Relaxed structures: I4/mmm In(001) on Pnma CaSc2O4(001)

8 cells of In(001) on 3 of CaSc2O4(001), with [1-10] along [010]; the film is strained by +0.7% and +0.7% in the plane and −1.3% along its normal. The learned potential PET-MAD placed the film on the substrate, for up to three pairs of terminations. DFT then relaxed up to 6 Å on each side of the interface, with the rest of the substrate held and the rest of the film rigid, and the same atoms of each slab alone.

The interface (Ca24In40O96Sc48), relaxed in r2SCAN+rVV10:
208
Lattice="9.4184 0 0 0 9.4215 0 0 0 46.08" pbc="T T F"
O 2.358 0.22 6.655
O 5.497 0.22 6.655
O 8.637 0.22 6.655
O 0.786 6.764 7.236
O 3.925 6.764 7.236
O 7.064 6.764 7.236
Ca 2.356 2.308 7.412
Ca 5.496 2.308 7.412
Ca 8.635 2.308 7.412
Sc 0.788 8.822 7.568
Sc 3.927 8.822 7.568
Sc 7.067 8.822 7.568
Sc 2.356 5.635 7.714
Sc 5.495 5.635 7.714
Sc 8.635 5.635 7.714
O 0.786 4.053 7.766
O 3.926 4.053 7.766
O 7.065 4.053 7.766
O 0.786 1.339 8.761
O 3.926 1.339 8.761
O 7.065 1.339 8.761
O 2.355 8.338 9.186
O 5.494 8.338 9.186
O 8.634 8.338 9.186
O 2.356 5.462 9.705
O 5.495 5.462 9.705
O 8.634 5.462 9.705
Sc 2.356 0.749 10.108
Sc 5.495 0.749 10.108
Sc 8.635 0.749 10.108
Sc 0.787 4.044 10.116
Sc 3.926 4.044 10.116
Sc 7.066 4.044 10.116
Ca 0.785 7.195 10.5
Ca 3.925 7.195 10.5
Ca 7.064 7.195 10.5
O 2.355 2.816 10.795
O 5.494 2.816 10.795
O 8.634 2.816 10.795
O 0.786 0.238 11.32
O 3.926 0.238 11.32
O 7.065 0.238 11.32
O 0.785 4.907 12.008
O 3.924 4.907 12.008
O 7.064 4.907 12.008
O 2.355 7.46 12.491
O 5.494 7.46 12.491
O 8.633 7.46 12.491
Ca 0.785 2.409 12.707
Ca 3.924 2.409 12.707
Ca 7.064 2.409 12.707
Sc 2.355 5.465 13.218
Sc 5.494 5.465 13.218
Sc 8.633 5.465 13.218
Sc 0.785 8.754 13.161
Sc 3.924 8.754 13.161
Sc 7.064 8.754 13.161
O 2.355 0.754 13.562
O 5.494 0.754 13.562
O 8.633 0.754 13.562
O 2.355 3.539 14.145
O 5.494 3.539 14.145
O 8.633 3.539 14.145
O 0.785 5.883 14.667
O 3.924 5.883 14.667
O 7.064 5.883 14.667
O 0.785 8.667 15.251
O 3.924 8.667 15.251
O 7.064 8.667 15.251
Sc 0.785 3.957 15.595
Sc 3.924 3.957 15.595
Sc 7.064 3.957 15.595
Sc 2.355 0.668 15.652
Sc 5.494 0.668 15.652
Sc 8.633 0.668 15.652
Ca 2.355 7.013 16.106
Ca 5.494 7.013 16.106
Ca 8.633 7.013 16.106
O 0.785 1.962 16.322
O 3.924 1.962 16.322
O 7.064 1.962 16.322
O 2.355 4.515 16.805
O 5.494 4.515 16.805
O 8.633 4.515 16.805
O 2.355 9.226 17.56
O 5.494 9.226 17.56
O 8.633 9.226 17.56
O 0.785 6.673 18.042
O 3.924 6.673 18.042
O 7.064 6.673 18.042
Ca 2.355 2.302 18.258
Ca 5.494 2.302 18.258
Ca 8.633 2.302 18.258
Sc 2.355 5.378 18.713
Sc 5.494 5.378 18.713
Sc 8.633 5.378 18.713
Sc 0.785 8.667 18.769
Sc 3.924 8.667 18.769
Sc 7.064 8.667 18.769
O 0.785 3.956 19.113
O 3.924 3.956 19.113
O 7.064 3.956 19.113
O 0.785 1.172 19.697
O 3.924 1.172 19.697
O 7.064 1.172 19.697
O 2.355 8.25 20.219
O 5.494 8.25 20.219
O 8.633 8.25 20.219
O 2.355 5.465 20.802
O 5.494 5.465 20.802
O 8.633 5.465 20.802
Sc 2.355 0.754 21.147
Sc 5.494 0.754 21.147
Sc 8.633 0.754 21.147
Sc 0.785 4.043 21.203
Sc 3.924 4.043 21.203
Sc 7.064 4.043 21.203
Ca 0.785 7.119 21.658
Ca 3.924 7.119 21.658
Ca 7.064 7.119 21.658
O 2.355 2.749 21.874
O 5.494 2.749 21.874
O 8.633 2.749 21.874
O 0.785 0.196 22.356
O 3.924 0.196 22.356
O 7.064 0.196 22.356
O 0.779 4.954 23.055
O 3.93 4.954 23.055
O 7.064 4.954 23.059
O 2.354 7.49 23.589
O 5.497 7.492 23.589
O 8.631 7.492 23.589
Ca 0.781 2.405 23.819
Ca 3.928 2.405 23.819
Ca 7.064 2.413 23.825
Sc 2.354 5.461 24.241
Sc 5.496 5.471 24.259
Sc 8.63 5.471 24.259
Sc 0.78 8.739 24.268
Sc 3.929 8.739 24.267
Sc 7.064 8.745 24.279
O 2.354 0.737 24.65
O 5.496 0.731 24.67
O 8.631 0.731 24.67
O 2.354 3.593 25.142
O 5.503 3.598 25.166
O 8.624 3.598 25.166
O 0.777 5.935 25.67
O 3.932 5.935 25.67
O 7.064 5.937 25.697
O 0.797 8.669 26.445
O 3.912 8.669 26.445
O 7.064 8.671 26.467
Sc 0.78 3.976 26.636
Sc 3.929 3.976 26.637
Sc 2.354 0.787 26.663
Sc 5.488 0.777 26.707
Sc 8.639 0.777 26.707
Sc 7.064 3.994 26.676
O 0.789 1.976 27.034
O 3.92 1.976 27.033
Ca 2.355 6.95 27.028
O 7.063 1.98 27.099
Ca 5.494 6.959 27.101
Ca 8.634 6.959 27.102
O 2.354 4.721 27.711
O 5.479 4.716 27.771
O 8.649 4.715 27.771
In 2.352 4.355 29.879
In 4.85 9.201 29.906
In 9.275 9.205 29.91
In 7.06 1.915 29.958
In 5.337 4.445 29.986
In 8.787 4.44 29.985
In 7.064 7.047 30.326
In 2.352 7.442 30.357
In 2.355 1.44 30.626
In 7.069 0.125 32.48
In 0.061 2.359 32.519
In 4.658 2.356 32.514
In 4.627 7.516 32.547
In 0.09 7.511 32.551
In 7.068 4.998 32.704
In 2.367 5.12 32.761
In 0.012 0.318 34.833
In 4.721 0.318 34.833
In 2.367 2.674 34.833
In 7.076 2.674 34.833
In 0.012 5.029 34.833
In 4.721 5.029 34.833
In 2.367 7.384 34.833
In 7.076 7.384 34.833
In 2.368 0.313 37.159
In 7.077 0.313 37.159
In 0.013 2.668 37.159
In 4.723 2.668 37.159
In 2.368 5.024 37.159
In 7.077 5.024 37.159
In 0.013 7.379 37.159
In 4.723 7.379 37.159
In 0.013 0.317 39.486
In 4.723 0.317 39.486
In 2.368 2.672 39.486
In 7.077 2.672 39.486
In 0.013 5.028 39.486
In 4.723 5.028 39.486
In 2.368 7.383 39.486
In 7.077 7.383 39.486

The strained slab of I4/mmm In(001) alone (In40), relaxed in r2SCAN+rVV10:
40
Lattice="9.4184 0 0 0 9.4215 0 0 0 22.4" pbc="T T F"
In 4.651 0.268 6.549
In 2.29 2.606 6.547
In 7.006 2.625 6.542
In 9.372 4.971 6.542
In 2.309 7.32 6.543
In 9.369 0.251 6.55
In 4.653 4.971 6.552
In 7.029 7.325 6.555
In 2.324 0.243 8.884
In 7.032 0.261 8.88
In 4.67 2.61 8.892
In 9.381 2.603 8.887
In 2.319 4.963 8.882
In 7.031 4.957 8.885
In 4.686 7.322 8.887
In 9.392 7.312 8.895
In 0.012 0.244 11.205
In 4.721 0.244 11.205
In 2.366 2.599 11.205
In 7.076 2.599 11.205
In 0.012 4.954 11.205
In 4.721 4.954 11.205
In 2.366 7.31 11.205
In 7.076 7.31 11.205
In 2.367 0.238 13.531
In 7.077 0.238 13.531
In 0.013 2.594 13.531
In 4.722 2.594 13.531
In 2.367 4.949 13.531
In 7.077 4.949 13.531
In 0.013 7.304 13.531
In 4.722 7.304 13.531
In 0.013 0.242 15.858
In 4.722 0.242 15.858
In 2.368 2.598 15.858
In 7.077 2.598 15.858
In 0.013 4.953 15.858
In 4.722 4.953 15.858
In 2.368 7.308 15.858
In 7.077 7.308 15.858
